Relaxed structures: Nb4SiBi2

Films of Nb4SiBi2 were cut with (100) or (101) faces. Each has the bulk's composition, and bare surfaces. Indices refer to the conventional cell of the ordered crystal (I4/mcm). The in-plane lattice was held at the bulk's, and all atoms relaxed.

Nb4SiBi2 (I4/mcm), relaxed in PBEsol:
{"group": "I4/mcm", "cell": {"a": 10.515, "c": 4.918}, "sites": [["Bi", "8h", 0.1349, 0.3651, 0.5], ["Nb", "16k", 0.0859, 0.2004, 0], ["Si", "4a", 0, 0, 0.25]]}

The (100) surface of Nb4SiBi2 (I4/mcm), 10.5 Å film, relaxed in r2SCAN:
28
Lattice="10.6509 0 0 0 4.9334 0 0 0 22.4724" pbc="T T F"
Nb 4.561 0 6.606
Nb 6.089 2.467 6.606
Bi 1.696 0 6.844
Bi 8.955 2.467 6.844
Nb 7.347 0 7.654
Nb 3.304 2.467 7.654
Si 5.325 1.233 8.697
Si 5.325 3.7 8.697
Nb 3.192 0 9.496
Nb 7.459 2.467 9.496
Bi 9.213 0 9.945
Bi 1.438 2.467 9.945
Nb 6.252 0 10.753
Nb 4.398 2.467 10.753
Nb 0.927 0 11.719
Nb 9.724 2.467 11.719
Bi 3.888 0 12.527
Bi 6.763 2.467 12.527
Nb 8.517 0 12.977
Nb 2.133 2.467 12.977
Si 0 1.233 13.776
Si 0 3.7 13.776
Nb 2.021 0 14.819
Nb 8.63 2.467 14.819
Bi 7.021 0 15.628
Bi 3.63 2.467 15.628
Nb 9.887 0 15.866
Nb 0.764 2.467 15.866

The (100) surface of Nb4SiBi2 (I4/mcm), 10.5 Å film, relaxed in PBEsol:
28
Lattice="10.5153 0 0 0 4.9185 0 0 0 22.4724" pbc="T T F"
Nb 4.502 0 6.655
Nb 6.014 2.459 6.655
Bi 1.633 0 6.926
Bi 8.882 2.459 6.926
Nb 7.266 0 7.692
Nb 3.249 2.459 7.692
Si 5.258 1.23 8.737
Si 5.258 3.689 8.737
Nb 3.131 0 9.531
Nb 7.385 2.459 9.531
Bi 9.127 0 9.936
Bi 1.389 2.459 9.936
Nb 6.193 0 10.776
Nb 4.323 2.459 10.776
Nb 0.935 0 11.697
Nb 9.58 2.459 11.697
Bi 3.869 0 12.536
Bi 6.646 2.459 12.536
Nb 8.388 0 12.941
Nb 2.127 2.459 12.941
Si 0 1.23 13.735
Si 0 3.689 13.735
Nb 2.008 0 14.78
Nb 8.507 2.459 14.78
Bi 6.891 0 15.547
Bi 3.624 2.459 15.547
Nb 9.759 0 15.818
Nb 0.756 2.459 15.818

The (101) surface of Nb4SiBi2 (I4/mcm), 11.1 Å film, relaxed in r2SCAN:
35
Lattice="7.925 0.0068 0 -0.7745 7.8871 0 0 0 23.3714" pbc="T T F"
Bi 2.211 3.066 6.591
Nb 5.943 6.187 6.856
Si 0.441 6.85 7.045
Nb 0.034 1.201 7.241
Bi 5.062 0.554 7.411
Nb 2.843 5.801 7.618
Nb 0.017 4.439 8.021
Nb 2.34 0.718 8.652
Bi 5.158 4.342 8.889
Nb 6.665 7.124 9.22
Si 1.153 6.186 9.469
Nb 2.37 3.845 9.651
Bi -0.039 2.031 10.016
Nb 3.623 6.775 10.114
Nb -0.453 4.783 10.964
Bi 3.954 1.601 11.142
Nb 0.758 7.738 11.514
Si 1.982 5.439 11.686
Nb 4.391 4.447 11.857
Bi 5.893 7.03 12.229
Nb 1.569 2.951 12.408
Nb 3.15 7.204 13.257
Bi 6.715 3.098 13.355
Nb 0.358 5.668 13.721
Si 2.807 4.688 13.903
Nb 3.972 2.378 14.152
Bi 1.352 0.604 14.483
Nb 5.174 5.337 14.72
Nb 1.181 3.385 15.351
Nb 2.258 6.331 15.753
Bi 5.516 0.142 15.96
Nb 5.882 3.089 16.13
Si 3.538 4.045 16.327
Nb 3.111 1.567 16.515
Bi -0.402 5.433 16.781

The (101) surface of Nb4SiBi2 (I4/mcm), 11.1 Å film, relaxed in PBEsol:
35
Lattice="7.8316 -0.0001 0 -0.7722 7.7935 0 0 0 23.3714" pbc="T T F"
Bi 2.19 3.038 6.613
Nb 5.83 6.125 6.891
Si 0.418 6.809 7.041
Nb -0.007 1.234 7.271
Bi 4.971 0.595 7.456
Nb 2.789 5.739 7.617
Nb -0.007 4.404 8.021
Nb 2.299 0.739 8.679
Bi 5.073 4.251 8.893
Nb 6.559 7.047 9.232
Si 1.125 6.123 9.479
Nb 2.319 3.782 9.649
Bi -0.091 2.019 10.04
Nb 3.585 6.698 10.115
Nb 7.354 4.732 10.972
Bi 3.937 1.583 11.132
Nb 0.736 7.664 11.517
Si 1.953 5.371 11.686
Nb 4.354 4.386 11.855
Bi 5.82 6.972 12.239
Nb 1.557 2.889 12.399
Bi 6.65 3.007 13.332
Nb 3.113 7.126 13.256
Nb 0.335 5.578 13.722
Si 2.783 4.621 13.892
Nb 3.939 2.326 14.139
Bi 1.303 0.572 14.478
Nb 5.141 5.258 14.692
Nb 1.184 3.325 15.351
Nb 2.236 6.239 15.754
Bi 5.506 0.11 15.916
Nb 5.861 3.012 16.1
Si 3.535 3.985 16.331
Nb 3.093 1.51 16.48
Bi -0.392 5.377 16.758
